Relaxed surfaces of BeCuTe2 (R3m)

Miller indices refer to the conventional cell with roughly a = 4.0 Å, c = 20.0 Å. A slab's termination, or an adsorbate's site, needn't be the most stable one. Unless it was free, the lattice is the bulk crystal's, which may come from another functional.

A (10-11) slab with H added as an adsorbate (6 Be, 6 Cu, 1 H and 12 Te atoms), relaxed in r2SCAN with the first 12 atoms held:
25
Lattice="7.1687 0 0 2.2513 7.7128 0 0 0 23.2393" pbc="T T F"
Te 3.66 3.699 5.625
Te 4.44 6.464 5.588
Be 1.636 3.814 6.824
Be 2.722 7.456 6.856
Te 7.265 2.06 7.483
Te 8.189 5.97 7.63
Cu 4.622 2.832 7.85
Cu 5.622 6.738 7.838
Te 3.463 1.082 9.309
Te 4.589 4.938 9.309
Be 1.145 1.758 9.722
Be 2.271 5.615 9.722
Te 7.154 0.011 10.997
Te 1.191 3.83 11.022
Cu 5.791 4.428 11.429
Cu 4.692 0.861 11.48
Te 5.584 6.697 12.569
Te 4.751 2.826 13.117
Be 2.391 3.519 13.21
Cu 8.006 7.309 13.243
Be 3.3 7.368 13.244
Cu 7.307 4.839 13.263
Te 1.205 1.746 14.553
Te 2.173 5.627 14.632
H 2.579 1.265 15.368

A (10-11) slab with H added as an adsorbate (6 Be, 6 Cu, 1 H and 12 Te atoms), relaxed in r2SCAN with the first 12 atoms held:
25
Lattice="7.1687 0 0 2.2513 7.7128 0 0 0 23.2393" pbc="T T F"
Te 3.66 3.699 5.625
Te 4.44 6.464 5.588
Be 1.636 3.814 6.824
Be 2.722 7.456 6.856
Te 7.265 2.06 7.483
Te 8.189 5.97 7.63
Cu 4.622 2.832 7.85
Cu 5.622 6.738 7.838
Te 3.463 1.082 9.309
Te 4.589 4.938 9.309
Be 1.145 1.758 9.722
Be 2.271 5.615 9.722
Te 0.033 0 11.028
Te 1.128 3.866 10.993
Cu 4.772 0.684 11.436
Cu 5.843 4.635 11.44
Te 4.471 2.875 12.649
Te 5.707 6.763 12.804
Be 2.208 3.455 13.248
Be 3.36 7.456 13.22
Cu 7.411 4.893 13.327
Cu 6.437 2.607 14.007
Te 2.478 5.561 14.596
H 7.908 5.911 14.624
Te 1.384 1.689 14.714

A (10-11) slab (6 Be, 6 Cu and 12 Te atoms), relaxed in r2SCAN with the first 12 atoms held:
24
Lattice="7.1687 0 0 2.2513 7.7128 0 0 0 23.2393" pbc="T T F"
Te 3.66 3.699 5.625
Te 4.44 6.464 5.588
Be 1.636 3.814 6.824
Be 2.722 7.456 6.856
Te 7.265 2.06 7.483
Te 8.189 5.97 7.63
Cu 4.622 2.832 7.85
Cu 5.622 6.738 7.838
Te 3.463 1.082 9.309
Te 4.589 4.938 9.309
Be 1.145 1.758 9.722
Be 2.271 5.615 9.722
Te 8.286 3.846 11.011
Te 2.266 7.703 11.005
Cu 4.701 0.656 11.432
Cu 5.804 4.531 11.44
Te 4.458 2.819 12.712
Te 5.61 6.669 12.743
Cu 6.901 3.194 13.203
Cu 8.056 7.094 13.211
Be 2.191 3.623 13.344
Be 3.337 7.471 13.353
Te 1.166 1.807 14.663
Te 2.291 5.662 14.661

A (10-11) slab with CO added as an adsorbate (6 Be, 1 C, 6 Cu, 1 O and 12 Te atoms), relaxed in r2SCAN with the first 12 atoms held:
26
Lattice="7.1687 0 0 2.2513 7.7128 0 0 0 23.2393" pbc="T T F"
Te 3.66 3.699 5.625
Te 4.44 6.464 5.588
Be 1.636 3.814 6.824
Be 2.722 7.456 6.856
Te 7.265 2.06 7.483
Te 8.189 5.97 7.63
Cu 4.622 2.832 7.85
Cu 5.622 6.738 7.838
Te 3.463 1.082 9.309
Te 4.589 4.938 9.309
Be 1.145 1.758 9.722
Be 2.271 5.615 9.722
Te 0.017 0.005 10.992
Te 1.126 3.846 10.991
Cu 4.784 0.703 11.417
Cu 5.872 4.557 11.483
Te 4.499 2.827 12.733
Te 5.639 6.77 12.693
Be 2.162 3.534 13.209
Be 3.294 7.412 13.188
Cu 7.185 5.47 14.157
Cu 6.443 3.06 14.262
Te 2.478 5.563 14.547
Te 1.321 1.683 14.58
C 6.28 4.481 15.563
O 5.893 4.651 16.631

A (10-11) slab (6 Be, 6 Cu and 12 Te atoms), relaxed in r2SCAN with the first 12 atoms held:
24
Lattice="7.1687 0 0 2.2513 7.7128 0 0 0 23.2393" pbc="T T F"
Te 3.66 3.699 5.625
Te 4.44 6.464 5.588
Be 1.636 3.814 6.824
Be 2.722 7.456 6.856
Te 7.265 2.06 7.483
Te 8.189 5.97 7.63
Cu 4.622 2.832 7.85
Cu 5.622 6.738 7.838
Te 3.463 1.082 9.309
Te 4.589 4.938 9.309
Be 1.145 1.758 9.722
Be 2.271 5.615 9.722
Te 7.157 0.01 11.006
Te 8.271 3.855 10.994
Cu 4.739 0.723 11.444
Cu 5.814 4.572 11.479
Te 5.541 6.805 12.649
Te 4.381 2.855 12.698
Cu 6.808 2.968 13.233
Cu 7.488 5.4 13.243
Be 3.218 7.418 13.269
Be 2.102 3.581 13.38
Te 1.189 1.7 14.665
Te 2.305 5.644 14.669

A (10-11) slab with CO added as an adsorbate (6 Be, 1 C, 6 Cu, 1 O and 12 Te atoms), relaxed in r2SCAN with the first 12 atoms held:
26
Lattice="7.1687 0 0 2.2513 7.7128 0 0 0 23.2393" pbc="T T F"
Te 3.66 3.699 5.625
Te 4.44 6.464 5.588
Be 1.636 3.814 6.824
Be 2.722 7.456 6.856
Te 7.265 2.06 7.483
Te 8.189 5.97 7.63
Cu 4.622 2.832 7.85
Cu 5.622 6.738 7.838
Te 3.463 1.082 9.309
Te 4.589 4.938 9.309
Be 1.145 1.758 9.722
Be 2.271 5.615 9.722
Te 0.031 0.004 10.974
Te 1.129 3.863 11.014
Cu 4.739 0.703 11.431
Cu 5.867 4.591 11.44
Te 4.525 2.896 12.683
Te 5.697 6.707 12.814
Cu 6.336 1.199 13.225
Be 2.118 3.54 13.244
Be 3.37 7.374 13.269
Te 2.333 5.59 14.546
Te 1.177 1.743 14.589
Cu 7.375 6.913 14.687
C 4.733 0.307 16.088
O 4.514 0.981 16.973

A (10-11) slab with CO added as an adsorbate (6 Be, 1 C, 6 Cu, 1 O and 12 Te atoms), relaxed in r2SCAN with the first 12 atoms held:
26
Lattice="7.1687 0 0 2.2513 7.7128 0 0 0 23.2393" pbc="T T F"
Te 1.255 1.685 6.092
Te 2.367 5.631 6.076
Be 2.166 3.571 7.371
Cu 6.857 2.966 7.496
Cu 7.548 5.393 7.501
Be 3.267 7.403 7.486
Te 4.443 2.848 8.068
Te 5.59 6.775 8.107
Cu 4.768 0.701 9.309
Cu 5.894 4.557 9.309
Te 1.154 3.848 9.742
Te 2.279 7.705 9.742
Be 1.222 1.676 11.032
Be 2.338 5.641 10.97
Te 4.604 4.886 11.399
Te 3.524 1.073 11.535
Cu 4.699 2.841 12.941
Cu 5.713 6.638 12.861
Te 8.236 5.92 13.064
Te 7.289 2.058 13.239
Be 1.661 3.786 13.929
Be 2.458 7.51 14.257
Te 3.678 3.69 15.147
Te 4.493 6.447 15.078
C 6.519 0.045 15.743
O 6.006 0.184 16.741

A (10-11) slab with CO added as an adsorbate (6 Be, 1 C, 6 Cu, 1 O and 12 Te atoms), relaxed in r2SCAN with the first 12 atoms held:
26
Lattice="7.1687 0 0 2.2513 7.7128 0 0 0 23.2393" pbc="T T F"
Te 3.66 3.699 5.625
Te 4.44 6.464 5.588
Be 1.636 3.814 6.824
Be 2.722 7.456 6.856
Te 7.265 2.06 7.483
Te 8.189 5.97 7.63
Cu 4.622 2.832 7.85
Cu 5.622 6.738 7.838
Te 3.463 1.082 9.309
Te 4.589 4.938 9.309
Be 1.145 1.758 9.722
Be 2.271 5.615 9.722
Te 1.143 3.841 10.992
Te 2.255 7.705 10.991
Cu 4.753 0.654 11.436
Cu 5.844 4.627 11.448
Te 4.554 2.815 12.662
Te 5.653 6.763 12.838
Cu 6.968 3.383 13.249
Be 3.269 7.415 13.203
Be 2.266 3.54 13.312
Te 2.288 5.61 14.54
Te 1.159 1.74 14.564
Cu 6.948 5.664 14.711
C 6.039 4.936 16.123
O 5.52 4.468 17.015

A (01-18) slab (5 Be, 5 Cu and 10 Te atoms), relaxed in r2SCAN with the first 4 atoms held:
20
Lattice="4.0173 0 0 0 11.4928 0 0 0 22.6006" pbc="T T F"
Te 0 7.334 11.237
Be 2.009 3.079 11.312
Cu 2.009 8.85 11.346
Te 0 1.68 11.364
Te 0 1.4 6.803
Te 0 7.272 7.203
Be 2.009 8.388 7.849
Cu 2.009 2.358 7.919
Cu 0 0.411 9.094
Be 0 5.885 9.218
Te 2.009 4.476 9.312
Te 2.009 10.293 9.269
Te 2.009 4.598 13.246
Be 0 0.296 13.429
Te 2.009 10.375 13.391
Cu 0 6.16 13.497
Cu 2.009 2.803 14.943
Be 2.009 8.537 14.898
Te 0 1.503 15.534
Te 0 7.524 15.645

A (01-18) slab with H added as an adsorbate (10 Be, 10 Cu, 1 H and 20 Te atoms), relaxed in r2SCAN with the first 24 atoms held:
41
Lattice="8.0346 0 0 0 11.4928 0 0 0 22.6006" pbc="T T F"
Te 0 7.524 5.706
Te 4.017 7.524 5.706
Te 0 1.503 5.816
Te 4.017 1.503 5.816
Cu 2.009 2.803 6.408
Cu 6.026 2.803 6.408
Be 2.009 8.537 6.452
Be 6.026 8.537 6.452
Be 0 0.296 7.922
Be 4.017 0.296 7.922
Cu 0 6.16 7.854
Cu 4.017 6.16 7.854
Te 2.009 10.375 7.959
Te 6.026 10.375 7.959
Te 2.009 4.598 8.105
Te 6.026 4.598 8.105
Te 0 1.68 9.987
Te 4.017 1.68 9.987
Be 2.009 3.079 10.038
Be 6.026 3.079 10.038
Cu 2.009 8.85 10.005
Cu 6.026 8.85 10.005
Te 0 7.334 10.114
Te 4.017 7.334 10.114
Te 2.034 4.428 12.067
Te 6.001 4.428 12.067
Be 0 5.836 12.132
Be 4.017 5.879 12.102
Te 1.989 10.277 12.095
Te 6.045 10.277 12.095
Cu 0 0.356 12.186
Cu 4.017 0.421 12.245
Be 2.01 8.355 13.492
Be 6.025 8.355 13.492
Cu 2.481 2.459 13.589
Cu 5.553 2.459 13.589
Te 0 7.242 14.139
Te 4.017 7.249 14.141
Te 0 1.873 14.267
Te 4.017 0.906 14.732
H 0 0.585 15.338

A (01-18) slab with H added as an adsorbate (10 Be, 10 Cu, 1 H and 20 Te atoms), relaxed in r2SCAN with the first 24 atoms held:
41
Lattice="8.0346 0 0 0 11.4928 0 0 0 22.6006" pbc="T T F"
Te 0 1.4 5.553
Te 4.017 1.4 5.553
Te 0 7.272 5.953
Te 4.017 7.272 5.953
Be 2.009 8.388 6.599
Be 6.026 8.388 6.599
Cu 2.009 2.358 6.669
Cu 6.026 2.358 6.669
Cu 0 0.411 7.844
Cu 4.017 0.411 7.844
Be 0 5.885 7.968
Be 4.017 5.885 7.968
Te 2.009 10.293 8.019
Te 6.026 10.293 8.019
Te 2.009 4.476 8.062
Te 6.026 4.476 8.062
Te 0 7.334 9.987
Te 4.017 7.334 9.987
Te 0 1.68 10.114
Te 4.017 1.68 10.114
Be 2.009 3.079 10.062
Be 6.026 3.079 10.062
Cu 2.009 8.85 10.096
Cu 6.026 8.85 10.096
Te 2.019 4.581 12.009
Te 6.016 4.581 12.009
Be 0 0.279 12.115
Te 1.997 10.38 12.138
Te 6.037 10.38 12.138
Be 4.017 0.286 12.228
Cu 0 6.128 12.262
Cu 4.017 6.174 12.269
Be 2 8.541 13.648
Be 6.035 8.541 13.648
Cu 2.406 2.786 13.679
Cu 5.629 2.786 13.679
Te 0 1.881 14.036
Te 0 7.52 14.398
Te 4.017 7.553 14.405
Te 4.017 1.147 14.539
H 0 0.722 15.244

A (01-18) slab with CO added as an adsorbate (10 Be, 1 C, 10 Cu, 1 O and 20 Te atoms), relaxed in r2SCAN with the first 24 atoms held:
42
Lattice="8.0346 0 0 0 11.4928 0 0 0 22.6006" pbc="T T F"
Te 0 7.524 5.706
Te 4.017 7.524 5.706
Te 0 1.503 5.816
Te 4.017 1.503 5.816
Cu 2.009 2.803 6.408
Cu 6.026 2.803 6.408
Be 2.009 8.537 6.452
Be 6.026 8.537 6.452
Be 0 0.296 7.922
Be 4.017 0.296 7.922
Cu 0 6.16 7.854
Cu 4.017 6.16 7.854
Te 2.009 10.375 7.959
Te 6.026 10.375 7.959
Te 2.009 4.598 8.105
Te 6.026 4.598 8.105
Te 0 1.68 9.987
Te 4.017 1.68 9.987
Be 2.009 3.079 10.038
Be 6.026 3.079 10.038
Cu 2.009 8.85 10.005
Cu 6.026 8.85 10.005
Te 0 7.334 10.114
Te 4.017 7.334 10.114
Te 2.013 4.497 12.017
Te 6.018 4.509 12.017
Be 0.006 5.895 12.119
Be 4.005 5.936 12.131
Te 2.004 10.24 12.093
Te 6.035 10.272 12.103
Cu 0.022 0.353 12.238
Cu 4.002 0.387 12.238
Be 6.017 8.379 13.545
Cu 2.334 2.551 13.579
Cu 5.739 2.577 13.595
Be 1.995 8.582 13.869
Te 0.015 1.818 14.236
Te 4.018 7.25 14.178
Te 8.007 7.215 14.161
Te 4.045 1.132 14.663
C 1.834 9.524 15.311
O 1.66 10.109 16.263

A (01-18) slab with CO added as an adsorbate (10 Be, 1 C, 10 Cu, 1 O and 20 Te atoms), relaxed in r2SCAN with the first 24 atoms held:
42
Lattice="8.0346 0 0 0 11.4928 0 0 0 22.6006" pbc="T T F"
Te 0 1.4 5.553
Te 4.017 1.4 5.553
Te 0 7.272 5.953
Te 4.017 7.272 5.953
Be 2.009 8.388 6.599
Be 6.026 8.388 6.599
Cu 2.009 2.358 6.669
Cu 6.026 2.358 6.669
Cu 0 0.411 7.844
Cu 4.017 0.411 7.844
Be 0 5.885 7.968
Be 4.017 5.885 7.968
Te 2.009 10.293 8.019
Te 6.026 10.293 8.019
Te 2.009 4.476 8.062
Te 6.026 4.476 8.062
Te 0 7.334 9.987
Te 4.017 7.334 9.987
Te 0 1.68 10.114
Te 4.017 1.68 10.114
Be 2.009 3.079 10.062
Be 6.026 3.079 10.062
Cu 2.009 8.85 10.096
Cu 6.026 8.85 10.096
Te 1.994 4.602 12.001
Te 6.039 4.592 11.985
Te 1.994 10.362 12.142
Te 6.04 10.382 12.149
Be 0.012 0.314 12.166
Be 4.006 0.281 12.203
Cu 8.03 6.138 12.219
Cu 4.018 6.151 12.249
Cu 2.236 2.786 13.666
Cu 5.806 2.784 13.658
Be 6.026 8.571 13.697
Be 1.999 8.849 14.027
Te 0.003 1.775 14.109
Te 4.023 1.27 14.436
Te 4.017 7.525 14.386
Te 8.024 7.492 14.365
C 1.911 9.765 15.499
O 1.818 10.271 16.505

A (01-18) slab (10 Be, 10 Cu and 20 Te atoms), relaxed in r2SCAN with the first 24 atoms held:
40
Lattice="8.0346 0 0 0 11.4928 0 0 0 22.6006" pbc="T T F"
Te 0 7.524 5.706
Te 4.017 7.524 5.706
Te 0 1.503 5.816
Te 4.017 1.503 5.816
Cu 2.009 2.803 6.408
Cu 6.026 2.803 6.408
Be 2.009 8.537 6.452
Be 6.026 8.537 6.452
Be 0 0.296 7.922
Be 4.017 0.296 7.922
Cu 0 6.16 7.854
Cu 4.017 6.16 7.854
Te 2.009 10.375 7.959
Te 6.026 10.375 7.959
Te 2.009 4.598 8.105
Te 6.026 4.598 8.105
Te 0 1.68 9.987
Te 4.017 1.68 9.987
Be 2.009 3.079 10.038
Be 6.026 3.079 10.038
Cu 2.009 8.85 10.005
Cu 6.026 8.85 10.005
Te 0 7.334 10.114
Te 4.017 7.334 10.114
Te 2.014 4.497 12.021
Te 6.022 4.496 12.021
Be 0 5.892 12.134
Be 4.018 5.926 12.133
Te 2.003 10.283 12.085
Te 6.034 10.28 12.088
Cu 0 0.369 12.238
Cu 4.019 0.406 12.243
Be 2.003 8.382 13.506
Be 6.033 8.38 13.509
Cu 2.326 2.566 13.602
Cu 5.71 2.558 13.595
Te 0.001 1.827 14.236
Te 0.002 7.257 14.161
Te 4.018 7.28 14.164
Te 4.017 1.113 14.673
